Relaxed structures from a DFT study of these cases:
- N on Si's site near the interface of pseudomorphic Si0.75Ge0.25 on Si(001)
- N on Si's site with added H near the interface of pseudomorphic Si0.75Ge0.25 on Si(001)

They can include metastable forms and reference structures, such as a clean host or a free molecule. Learned potentials proposed many of the starting structures, and made any amorphous part.

A periodic cell (Ge30HNSi209), relaxed in HSE06:
241
Lattice="12.174 0 0 0 12.174 0 0 0 32.9198" pbc="T T T"
Si 7.898 0.596 0.679
Si 11.547 1.853 0.684
Si 3.023 3.027 0.705
Si 6.665 4.284 0.681
Ge 10.329 5.47 0.708
Si 1.814 6.679 0.704
Si 5.452 7.92 0.698
Ge 9.104 9.132 0.707
Ge 0.613 10.305 0.686
Si 4.254 11.561 0.71
Si 6.1 6.109 2.049
Ge 0.005 0.027 2.084
Si 3.653 1.214 2.077
Ge 7.304 2.443 2.079
Si 10.964 3.632 2.103
Si 2.4 4.848 2.058
Si 9.746 7.309 2.116
Si 1.225 8.477 2.106
Si 4.848 9.736 2.083
Si 8.463 10.98 2.083
Ge 4.246 5.498 3.438
Si 7.908 6.712 3.434
Si 1.862 0.611 3.467
Si 5.465 1.796 3.461
Si 9.162 3.029 3.477
Si 0.601 4.275 3.46
Si 11.579 7.893 3.476
Si 3.036 9.136 3.466
Si 6.664 10.354 3.458
Ge 10.301 11.569 3.497
Si 6.093 0.006 4.841
Si 3.616 7.324 4.845
Si 7.301 8.521 4.788
Si 10.981 9.712 4.83
Si 2.473 10.978 4.827
Si 9.726 1.248 4.899
Ge 1.217 2.437 4.874
Ge 4.875 3.628 4.88
Ge 8.539 4.883 4.854
Si 0.012 6.08 4.858
Si 7.894 0.647 6.228
Si 1.831 6.685 6.231
Ge 5.489 7.893 6.21
Ge 9.144 9.083 6.205
Ge 0.629 10.372 6.23
Si 4.269 11.623 6.208
Si 11.545 1.827 6.279
Si 3.039 3.053 6.294
Si 6.717 4.258 6.268
Si 10.394 5.466 6.255
Si 3.674 1.233 7.632
Si 7.32 2.448 7.628
Si 10.976 3.655 7.645
Si 2.446 4.885 7.634
Si 6.099 6.062 7.629
Si 9.741 7.253 7.622
Si 1.227 8.504 7.592
Ge 4.902 9.799 7.613
Ge 8.559 10.985 7.619
Si 0.019 0.034 7.658
Si 1.857 0.636 9.008
Si 5.497 1.868 8.993
Si 9.148 3.035 9.003
Si 0.632 4.271 9.011
Si 4.285 5.457 8.995
Si 7.927 6.655 8.978
Ge 11.574 7.922 9.012
Ge 3.027 9.151 9.015
Si 6.737 10.372 9.017
Si 10.395 11.584 9.039
Ge 6.157 0.052 10.399
Si 9.755 1.223 10.386
Si 1.276 2.462 10.374
Si 4.898 3.666 10.392
Si 8.52 4.852 10.357
Si 0.054 6.083 10.395
Ge 3.691 7.277 10.427
Ge 7.351 8.513 10.383
Si 10.98 9.771 10.425
Si 2.412 10.994 10.397
Ge 10.348 5.521 11.748
Si 7.988 0.655 11.829
Ge 11.613 1.806 11.768
Si 3.073 3.08 11.76
Si 6.732 4.267 11.759
Si 1.836 6.68 11.807
Si 5.545 7.878 11.807
Si 9.168 9.172 11.796
Si 0.636 10.352 11.784
Ge 4.27 11.585 11.786
Si 3.656 1.273 13.139
Si 1.276 8.535 13.136
Si 7.372 2.497 13.172
Ge 10.985 3.677 13.201
Si 2.474 4.876 13.171
Si 6.16 6.068 13.165
Si 9.736 7.351 13.16
Ge 4.957 9.716 13.21
Si 8.568 10.982 13.177
Si 0.039 12.139 13.183
Si 1.874 0.615 14.496
Ge 5.511 1.849 14.539
Si 4.327 5.474 14.506
Ge 11.591 7.96 14.533
Si 3.074 9.12 14.54
Si 10.383 11.558 14.55
Si 9.139 3.133 14.607
Si 0.668 4.277 14.557
Si 7.958 6.715 14.561
Si 6.811 10.346 14.615
Si 2.509 10.992 15.847
Ge 9.743 1.236 15.926
Ge 1.252 2.422 15.937
Si 4.9 3.697 15.94
Si 3.759 7.301 15.856
Si 6.126 12.167 15.931
Si 8.582 4.966 16.01
Ge 0.053 6.099 15.973
Si 7.436 8.507 15.993
Si 10.993 9.777 15.964
Si 1.98 6.711 17.234
Si 0.7 10.43 17.2
Si 7.906 0.605 17.318
Si 11.574 1.82 17.337
Si 3.087 3.08 17.321
Si 6.725 4.288 17.302
Si 5.543 7.927 17.27
Si 4.29 11.582 17.268
Si 9.267 9.088 17.435
Si 10.399 5.569 17.458
Si 1.471 8.624 18.451
Si 3.662 1.226 18.646
Si 4.942 9.766 18.619
Si 7.301 2.438 18.658
Si 10.945 3.642 18.675
Si 2.428 4.909 18.666
Si 6.081 6.098 18.654
Si 8.541 10.953 18.659
Si 0.018 12.147 18.657
Si 9.872 7.347 19.034
H 0.313 8.223 19.267
Si 1.807 0.673 20.005
Si 5.472 1.828 20.017
Si 9.132 2.974 20.031
Si 0.525 4.435 20.008
Si 4.249 5.5 20.022
Si 3.129 9.197 19.972
Si 6.726 10.339 20.018
Si 10.4 11.379 20.008
Si 7.875 6.661 20.062
N 10.947 7.705 20.469
Si 1.153 2.534 21.346
Si 11.858 6.34 21.275
Si 3.586 7.335 21.347
Si 10.859 9.346 21.273
Si 2.394 10.974 21.339
Si 9.748 1.092 21.356
Si 4.828 3.652 21.369
Si 8.466 4.802 21.395
Si 7.232 8.49 21.4
Si 6.062 12.158 21.366
Si 1.664 6.767 22.61
Si 0.528 10.217 22.603
Si 7.891 0.577 22.724
Si 11.535 1.805 22.703
Si 2.988 3.059 22.712
Si 6.638 4.233 22.747
Si 5.396 7.905 22.741
Si 4.215 11.563 22.718
Si 10.265 5.453 22.753
Si 9.056 9.083 22.757
Si 2.324 4.913 23.998
Si 12.119 12.093 23.991
Si 3.601 1.218 24.066
Si 7.266 2.405 24.085
Si 10.913 3.62 24.079
Si 6.029 6.077 24.087
Si 9.664 7.269 24.121
Si 1.177 8.519 24.086
Si 4.819 9.742 24.091
Si 8.483 10.936 24.093
Si 1.765 0.56 25.388
Si 5.429 1.809 25.434
Si 9.085 3.027 25.443
Si 0.563 4.253 25.421
Si 4.168 5.485 25.397
Si 11.517 7.898 25.439
Si 3 9.127 25.447
Si 6.651 10.333 25.447
Si 10.32 11.549 25.425
Si 7.844 6.675 25.471
Si 9.71 1.202 26.795
Si 1.174 2.406 26.759
Si 4.806 3.652 26.764
Si 8.473 4.846 26.811
Si 12.132 6.073 26.797
Si 3.607 7.296 26.794
Si 7.259 8.513 26.815
Si 10.922 9.728 26.799
Si 2.393 10.952 26.797
Si 6.043 12.163 26.802
Si 3 3.021 28.135
Si 6.633 4.246 28.149
Si 7.877 0.597 28.153
Si 11.536 1.822 28.151
Si 10.306 5.464 28.16
Si 1.787 6.685 28.156
Si 5.433 7.898 28.161
Si 9.095 9.126 28.163
Si 0.575 10.34 28.159
Si 4.22 11.556 28.162
Si 3.622 1.215 29.52
Si 7.262 2.423 29.514
Si 10.929 3.644 29.524
Si 2.404 4.854 29.505
Si 6.045 6.073 29.518
Si 9.705 7.294 29.516
Si 1.192 8.516 29.52
Si 4.837 9.727 29.516
Si 8.491 10.954 29.524
Si 12.151 12.172 29.515
Si 1.802 0.604 30.884
Si 5.447 1.818 30.891
Si 9.094 3.033 30.874
Si 0.59 4.256 30.88
Si 4.224 5.465 30.884
Si 7.874 6.688 30.872
Si 11.537 7.901 30.869
Si 3.024 9.117 30.883
Si 6.662 10.342 30.878
Si 10.326 11.571 30.875
Si 9.722 1.217 32.248
Si 1.202 2.434 32.247
Si 8.477 4.861 32.227
Si 0.003 6.093 32.236
Si 7.254 8.509 32.233
Si 10.935 9.733 32.211
Si 2.455 10.957 32.233
Si 4.838 3.647 32.255
Si 3.629 7.295 32.257
Si 6.066 12.165 32.251

A periodic cell (Ge30HSi210, charge -1), relaxed in r2SCAN:
241
Lattice="12.174 0 0 0 12.174 0 0 0 32.9198" pbc="T T T"
Si 7.912 0.596 0.687
Si 11.559 1.853 0.69
Si 3.033 3.031 0.709
Si 6.675 4.286 0.688
Ge 10.338 5.474 0.711
Si 1.82 6.684 0.711
Si 5.462 7.922 0.71
Ge 9.117 9.132 0.714
Ge 0.626 10.311 0.694
Si 4.269 11.562 0.718
Ge 0.011 0.028 2.089
Si 3.656 1.215 2.081
Ge 7.306 2.442 2.081
Si 10.964 3.633 2.103
Si 2.403 4.849 2.061
Si 6.101 6.105 2.058
Si 9.747 7.307 2.119
Si 1.225 8.48 2.11
Si 4.855 9.736 2.091
Si 8.47 10.976 2.088
Ge 4.244 5.495 3.44
Si 7.908 6.708 3.438
Si 1.861 0.611 3.469
Si 5.467 1.797 3.461
Si 9.159 3.029 3.475
Si 0.599 4.274 3.459
Si 11.576 7.894 3.478
Si 3.036 9.135 3.468
Si 6.669 10.351 3.464
Ge 10.304 11.568 3.496
Si 6.086 0.003 4.841
Si 3.61 7.318 4.843
Si 7.294 8.515 4.793
Si 10.97 9.71 4.83
Si 2.463 10.974 4.827
Si 9.718 1.244 4.893
Ge 1.208 2.435 4.87
Ge 4.867 3.625 4.878
Ge 8.53 4.877 4.854
Si 0.002 6.077 4.857
Si 7.886 0.64 6.224
Si 1.82 6.682 6.226
Ge 5.478 7.883 6.206
Ge 9.133 9.08 6.205
Ge 0.617 10.367 6.224
Si 4.259 11.614 6.203
Si 11.533 1.825 6.271
Si 3.028 3.049 6.285
Si 6.705 4.252 6.263
Si 10.38 5.464 6.252
Si 12.171 0.027 7.643
Si 3.654 1.224 7.621
Si 7.302 2.439 7.622
Si 10.956 3.65 7.639
Si 2.428 4.877 7.625
Si 6.079 6.052 7.626
Si 9.721 7.249 7.62
Si 1.207 8.498 7.584
Ge 4.881 9.785 7.601
Ge 8.537 10.976 7.615
Si 1.832 0.629 8.991
Si 5.475 1.853 8.982
Si 9.124 3.03 8.998
Si 0.612 4.266 9.002
Si 4.261 5.445 8.99
Si 7.904 6.649 8.976
Ge 11.554 7.914 9.003
Ge 3.005 9.143 9.001
Si 6.709 10.354 9.002
Si 10.374 11.575 9.024
Ge 6.116 0.026 10.377
Si 9.731 1.212 10.369
Si 1.251 2.452 10.36
Si 4.866 3.645 10.382
Si 8.486 4.844 10.356
Si 0.024 6.075 10.386
Ge 3.658 7.268 10.409
Ge 7.314 8.503 10.377
Si 10.952 9.761 10.41
Si 2.378 10.985 10.374
Ge 11.589 1.797 11.746
Ge 10.32 5.507 11.737
Si 7.95 0.628 11.787
Si 3.044 3.055 11.759
Si 6.687 4.256 11.753
Si 1.808 6.673 11.793
Si 5.498 7.874 11.794
Si 9.137 9.159 11.778
Si 0.607 10.342 11.769
Ge 4.221 11.578 11.763
Si 3.612 1.241 13.147
Si 7.322 2.454 13.127
Si 2.447 4.864 13.15
Si 9.698 7.336 13.142
Si 1.238 8.524 13.125
Ge 10.957 3.659 13.178
Si 6.095 6.062 13.157
Ge 4.88 9.712 13.182
Si 8.53 10.97 13.152
Si 0.01 12.135 13.163
Si 1.829 0.576 14.517
Ge 5.477 1.83 14.525
Si 9.093 3.072 14.538
Si 0.648 4.258 14.524
Si 4.264 5.477 14.526
Si 7.906 6.7 14.527
Ge 11.554 7.945 14.511
Si 6.732 10.357 14.548
Si 10.353 11.556 14.517
Si 3.019 9.107 14.551
Ge 9.72 1.221 15.911
Ge 1.232 2.417 15.92
Si 4.873 3.681 15.92
Si 8.513 4.888 15.908
Ge 0.019 6.072 15.93
Si 3.658 7.295 15.904
Si 7.312 8.522 15.902
Si 10.945 9.771 15.922
Si 2.434 10.945 15.899
Si 6.088 12.152 15.919
Si 7.881 0.595 17.303
Si 11.558 1.829 17.314
Si 3.079 3.053 17.3
Si 6.697 4.273 17.278
Si 10.327 5.465 17.295
Si 1.865 6.702 17.306
Si 5.481 7.919 17.264
Si 9.129 9.128 17.276
Si 0.608 10.362 17.271
Si 4.257 11.556 17.268
Si 3.672 1.212 18.641
Si 7.3 2.441 18.645
Si 6.085 6.097 18.637
Si 9.739 7.306 18.644
Si 1.226 8.537 18.636
Si 4.871 9.738 18.638
Si 8.514 10.945 18.648
Si 10.949 3.653 18.663
Si 2.448 4.87 18.661
Si 0 12.172 18.654
Si 1.84 0.611 19.998
Si 5.485 1.827 20.017
Si 9.123 3.04 20.016
Si 0.613 4.264 20.011
Si 4.273 5.478 20.017
Si 7.908 6.698 20.002
Si 11.574 7.92 19.994
Si 3.047 9.138 20.005
Si 6.691 10.348 20.012
Si 10.341 11.56 20.007
Si 6.104 0.005 21.381
Si 9.727 1.207 21.37
Si 1.233 2.431 21.362
Si 4.889 3.655 21.383
Si 8.507 4.871 21.367
Si 0.007 6.101 21.36
Si 3.652 7.31 21.365
Si 7.301 8.519 21.367
Si 10.955 9.737 21.367
Si 2.442 10.963 21.37
Si 11.57 1.819 22.699
Si 3.053 3.048 22.73
Si 10.347 5.487 22.699
Si 1.832 6.695 22.729
Si 5.476 7.913 22.728
Si 9.127 9.126 22.728
Si 0.609 10.353 22.727
Si 4.267 11.575 22.731
Si 7.909 0.64 22.761
Si 6.715 4.231 22.761
Si 10.993 3.664 24.023
Si 12.169 0.004 24.089
Si 3.667 1.226 24.097
Si 2.44 4.871 24.095
Si 6.09 6.084 24.079
Si 9.739 7.298 24.089
Si 1.216 8.523 24.085
Si 4.87 9.742 24.088
Si 8.516 10.957 24.081
Si 7.425 2.473 24.177
Si 1.83 0.612 25.445
Si 5.515 1.845 25.427
Si 0.6 4.255 25.437
Si 4.269 5.48 25.443
Si 7.896 6.713 25.445
Si 11.569 7.903 25.45
Si 3.042 9.132 25.447
Si 10.341 11.54 25.447
Si 6.691 10.36 25.451
Si 9.382 3.126 25.637
H 10.691 3.566 26.614
Si 6.069 0.012 26.803
Si 9.73 1.148 26.839
Si 1.2 2.43 26.802
Si 4.859 3.645 26.8
Si 8.471 4.918 26.837
Si 12.162 6.073 26.803
Si 3.648 7.302 26.804
Si 7.3 8.535 26.808
Si 10.957 9.725 26.809
Si 2.426 10.956 26.806
Si 7.89 0.587 28.176
Si 11.551 1.823 28.163
Si 3.032 3.037 28.157
Si 6.661 4.266 28.176
Si 10.331 5.469 28.16
Si 1.816 6.694 28.159
Si 5.474 7.911 28.163
Si 9.127 9.129 28.176
Si 0.605 10.348 28.171
Si 4.25 11.567 28.167
Si 0.007 0.006 29.531
Si 3.645 1.221 29.531
Si 7.295 2.433 29.526
Si 10.944 3.648 29.526
Si 2.427 4.868 29.521
Si 6.065 6.087 29.538
Si 9.738 7.297 29.529
Si 1.215 8.52 29.527
Si 4.867 9.736 29.521
Si 8.514 10.952 29.541
Si 1.827 0.603 30.898
Si 5.471 1.826 30.896
Si 9.121 3.039 30.891
Si 0.602 4.261 30.884
Si 4.241 5.481 30.9
Si 7.9 6.698 30.883
Si 11.558 7.914 30.883
Si 3.048 9.124 30.887
Si 6.686 10.341 30.895
Si 10.352 11.571 30.886
Si 8.489 4.865 32.236
Si 0.014 6.096 32.242
Si 7.268 8.508 32.248
Si 10.95 9.738 32.226
Si 2.473 10.958 32.245
Si 9.738 1.216 32.257
Si 1.215 2.437 32.251
Si 4.851 3.652 32.261
Si 3.64 7.304 32.27
Si 6.082 12.17 32.258

A periodic cell (Ge30HSi210, charge -1), relaxed in r2SCAN:
241
Lattice="12.174 0 0 0 12.174 0 0 0 32.9198" pbc="T T T"
Si 7.918 0.599 0.687
Si 11.566 1.855 0.69
Si 3.042 3.034 0.71
Si 6.678 4.288 0.694
Ge 10.345 5.476 0.713
Si 1.834 6.692 0.716
Si 5.474 7.929 0.707
Ge 9.122 9.133 0.716
Ge 0.631 10.31 0.689
Si 4.281 11.566 0.717
Ge 0.016 0.027 2.086
Si 3.663 1.217 2.08
Ge 7.311 2.443 2.083
Si 10.971 3.634 2.104
Si 2.409 4.852 2.062
Si 6.105 6.111 2.057
Si 9.751 7.308 2.121
Si 1.233 8.487 2.112
Si 4.864 9.74 2.091
Si 8.476 10.979 2.089
Ge 4.249 5.499 3.441
Si 7.912 6.71 3.44
Si 1.866 0.611 3.467
Si 5.472 1.798 3.463
Si 9.164 3.03 3.476
Si 0.604 4.277 3.46
Si 11.582 7.897 3.478
Si 3.044 9.14 3.469
Si 6.676 10.354 3.465
Ge 10.31 11.569 3.496
Si 6.09 0.004 4.843
Si 3.612 7.321 4.843
Si 7.298 8.517 4.794
Si 10.974 9.712 4.831
Si 2.468 10.977 4.827
Si 9.722 1.245 4.894
Ge 1.211 2.436 4.868
Ge 4.87 3.627 4.878
Ge 8.533 4.878 4.854
Si 0.005 6.079 4.857
Si 7.889 0.641 6.225
Si 1.823 6.684 6.227
Ge 5.481 7.885 6.207
Ge 9.137 9.081 6.205
Ge 0.621 10.368 6.225
Si 4.263 11.616 6.204
Si 11.536 1.827 6.271
Si 3.031 3.05 6.284
Si 6.708 4.253 6.264
Si 10.382 5.466 6.253
Si -0.001 0.028 7.644
Si 3.656 1.226 7.622
Si 7.304 2.44 7.623
Si 10.958 3.651 7.639
Si 2.429 4.878 7.625
Si 6.08 6.053 7.627
Si 9.723 7.249 7.621
Si 1.209 8.499 7.585
Ge 4.882 9.786 7.601
Ge 8.538 10.976 7.616
Si 1.833 0.63 8.992
Si 5.476 1.854 8.982
Si 9.126 3.031 8.998
Si 0.613 4.266 9.002
Si 4.261 5.446 8.99
Si 7.904 6.65 8.977
Ge 11.555 7.915 9.004
Ge 3.006 9.144 9.001
Si 6.71 10.355 9.002
Si 10.375 11.575 9.024
Ge 6.115 0.026 10.378
Si 9.73 1.212 10.37
Si 1.251 2.453 10.361
Si 4.865 3.645 10.383
Si 8.486 4.844 10.356
Si 0.024 6.076 10.386
Ge 3.658 7.269 10.409
Ge 7.313 8.504 10.378
Si 10.951 9.761 10.411
Si 2.377 10.985 10.375
Ge 11.588 1.797 11.747
Ge 10.319 5.508 11.737
Si 7.949 0.628 11.788
Si 3.043 3.054 11.76
Si 6.686 4.256 11.754
Si 1.807 6.673 11.793
Si 5.497 7.874 11.795
Si 9.135 9.159 11.779
Si 0.605 10.342 11.77
Ge 4.22 11.578 11.763
Si 3.609 1.24 13.148
Si 7.319 2.453 13.128
Si 9.696 7.336 13.141
Si 1.236 8.524 13.125
Ge 10.953 3.658 13.178
Si 2.444 4.864 13.15
Si 6.092 6.062 13.158
Ge 4.877 9.712 13.182
Si 8.526 10.97 13.154
Si 0.007 12.135 13.164
Si 1.825 0.574 14.518
Ge 5.473 1.829 14.526
Si 9.09 3.071 14.538
Si 0.644 4.257 14.524
Si 4.26 5.476 14.526
Si 7.903 6.7 14.526
Ge 11.551 7.945 14.511
Si 10.35 11.556 14.519
Si 3.016 9.105 14.551
Si 6.728 10.358 14.55
Ge 9.715 1.22 15.912
Ge 1.225 2.417 15.919
Si 4.867 3.678 15.92
Si 8.508 4.886 15.908
Ge 0.013 6.071 15.928
Si 3.654 7.293 15.905
Si 7.31 8.521 15.901
Si 10.942 9.771 15.924
Si 2.428 10.942 15.9
Si 6.081 12.152 15.923
Si 7.876 0.594 17.305
Si 11.553 1.827 17.316
Si 3.071 3.052 17.3
Si 6.691 4.271 17.276
Si 10.321 5.464 17.293
Si 1.857 6.701 17.304
Si 5.48 7.916 17.262
Si 9.125 9.129 17.277
Si 0.604 10.359 17.275
Si 4.248 11.554 17.271
Si 3.656 1.21 18.645
Si 7.291 2.44 18.646
Si 6.08 6.093 18.637
Si 9.735 7.304 18.642
Si 1.219 8.533 18.64
Si 4.866 9.733 18.636
Si 10.942 3.653 18.663
Si 2.435 4.868 18.659
Si 8.511 10.946 18.652
Si 12.169 12.171 18.656
Si 1.825 0.611 20.009
Si 5.473 1.824 20.013
Si 9.116 3.039 20.016
Si 0.603 4.263 20.014
Si 4.259 5.482 20.01
Si 7.904 6.694 20
Si 11.565 7.916 19.997
Si 3.044 9.133 20.003
Si 6.685 10.342 20.01
Si 10.339 11.558 20.011
Si 9.733 1.213 21.371
Si 1.203 2.432 21.374
Si 4.856 3.654 21.369
Si 8.516 4.873 21.368
Si 12.169 6.096 21.364
Si 3.646 7.307 21.371
Si 7.296 8.513 21.365
Si 10.957 9.734 21.368
Si 2.436 10.955 21.365
Si 6.086 12.172 21.374
Si 7.91 0.606 22.739
Si 11.552 1.821 22.738
Si 3.033 3.041 22.735
Si 6.683 4.263 22.722
Si 10.351 5.476 22.724
Si 1.82 6.695 22.732
Si 5.472 7.915 22.733
Si 9.123 9.121 22.72
Si 0.61 10.354 22.724
Si 4.255 11.568 22.732
Si 3.639 1.213 24.101
Si 7.275 2.442 24.085
Si 10.943 3.647 24.097
Si 2.423 4.868 24.098
Si 6.082 6.087 24.092
Si 9.736 7.301 24.085
Si 1.211 8.523 24.086
Si 4.861 9.742 24.094
Si 8.503 10.933 24.086
Si 12.157 12.169 24.099
Si 9.083 3.094 25.424
Si 10.338 11.497 25.427
Si 1.808 0.605 25.456
Si 5.468 1.82 25.456
Si 0.597 4.248 25.457
Si 4.256 5.474 25.451
Si 7.908 6.709 25.451
Si 11.564 7.9 25.451
Si 3.034 9.131 25.45
Si 6.679 10.36 25.457
H 11.302 1.735 25.65
Si 9.99 1.303 26.627
Si 6.122 0.019 26.831
Si 1.208 2.43 26.821
Si 4.878 3.654 26.814
Si 8.502 4.886 26.815
Si 0.003 6.078 26.81
Si 3.65 7.305 26.807
Si 7.303 8.534 26.808
Si 10.95 9.713 26.816
Si 2.441 10.961 26.811
Si 8.028 0.651 28.084
Si 11.603 1.843 28.238
Si 3.05 3.046 28.163
Si 6.696 4.256 28.182
Si 10.345 5.47 28.17
Si 1.827 6.698 28.172
Si 5.479 7.912 28.166
Si 9.124 9.135 28.182
Si 0.607 10.354 28.167
Si 4.275 11.574 28.163
Si 3.663 1.224 29.531
Si 7.318 2.404 29.505
Si 2.443 4.871 29.529
Si 6.078 6.084 29.532
Si 9.732 7.299 29.527
Si 1.222 8.529 29.529
Si 4.878 9.743 29.522
Si 8.518 10.996 29.502
Si 10.956 3.663 29.567
Si 0.012 12.17 29.556
Si 1.844 0.606 30.9
Si 5.492 1.83 30.89
Si 9.114 3.04 30.894
Si 0.622 4.276 30.901
Si 4.256 5.482 30.903
Si 7.903 6.696 30.888
Si 11.564 7.91 30.878
Si 3.058 9.129 30.888
Si 6.708 10.357 30.875
Si 10.343 11.568 30.886
Si 8.491 4.865 32.242
Si 7.277 8.522 32.238
Si 10.95 9.736 32.222
Si 2.484 10.96 32.247
Si 6.093 -0.001 32.252
Si 9.744 1.219 32.257
Si 1.225 2.438 32.254
Si 4.862 3.65 32.26
Si 0.025 6.106 32.253
Si 3.652 7.308 32.269
